Relaxed crystal structures

CaZrO3 (R-3), relaxed in r2SCAN+rVV10:
{"group": "R-3", "cell": {"a": 5.57, "c": 15.119}, "sites": [["Ca", "6c", 0, 0, 0.3616], ["Zr", "6c", 0, 0, 0.1484], ["O", "18f", 0.3115, 0.0352, 0.2439]]}

BaZrO3 (R-3), relaxed in r2SCAN+rVV10:
{"group": "R-3", "cell": {"a": 5.754, "c": 16.936}, "sites": [["Ba", "6c", 0, 0, 0.3708], ["Zr", "6c", 0, 0, 0.1569], ["O", "18f", 0.3215, 0.0792, 0.2383]]}

SrZrO3 (Pnma), relaxed in r2SCAN+rVV10:
{"group": "Pnma", "cell": {"a": 6.966, "b": 3.272, "c": 12.093}, "sites": [["Sr", "4c", 0.4108, 0.25, 0.7978], ["Zr", "4c", 0.1982, 0.25, 0.0415], ["O", "4c", 0.3081, 0.25, 0.1946], ["O", "4c", 0.1681, 0.25, 0.4648], ["O", "4c", -0.0123, 0.25, 0.9074]]}

BaTiO3 (Pbcm), no spin, relaxed in r2SCAN+rVV10:
{"group": "Pbcm", "cell": {"a": 5.08, "b": 10.915, "c": 5.63}, "sites": [["Ba", "4d", 0.9324, 0.3905, 0.25], ["Ti", "4d", 0.4706, 0.1505, 0.25], ["O", "4d", 0.1201, 0.1429, 0.25], ["O", "4d", 0.6042, 0.0027, 0.25], ["O", "4c", 0.5924, 0.25, 0]]}

BaTiO3 (P63/mmc), no spin, relaxed in r2SCAN+rVV10:
{"group": "P6_3/mmc", "cell": {"a": 5.733, "c": 9.439}, "sites": [["Ba", "2a", 0, 0, 0], ["Ba", "2c", "1/3", "2/3", 0.25], ["Ti", "4f", "1/3", "2/3", 0.6113], ["O", "6g", 0.5, 0, 0], ["O", "6h", 0.8157, 0.6314, 0.25]]}

BaTiO3 (Cmcm), relaxed in r2SCAN+rVV10:
{"group": "Cmcm", "cell": {"a": 3.919, "b": 33.59, "c": 4.012}, "sites": [["Ba", "4c", 0, 0.4103, 0.25], ["Ba", "4c", 0, 0.2922, 0.25], ["Ti", "4c", 0, 0.0329, 0.25], ["Ti", "4c", 0, 0.1519, 0.25], ["O", "4c", 0, 0.9731, 0.25], ["O", "4c", 0, 0.5362, 0.25], ["O", "4c", 0, 0.0911, 0.25], ["O", "4c", 0, 0.849, 0.25], ["O", "4c", 0, 0.6516, 0.25], ["O", "4c", 0, 0.2095, 0.25]]}

SrTiO3 (Cmcm), relaxed in r2SCAN+rVV10:
{"group": "Cmcm", "cell": {"a": 3.861, "b": 32.466, "c": 3.907}, "sites": [["Sr", "4c", 0, 0.4083, 0.25], ["Sr", "4c", 0, 0.2912, 0.25], ["Ti", "4c", 0, 0.0347, 0.25], ["Ti", "4c", 0, 0.1551, 0.25], ["O", "4c", 0, 0.9716, 0.25], ["O", "4c", 0, 0.5394, 0.25], ["O", "4c", 0, 0.0937, 0.25], ["O", "4c", 0, 0.8467, 0.25], ["O", "4c", 0, 0.6544, 0.25], ["O", "4c", 0, 0.2149, 0.25]]}
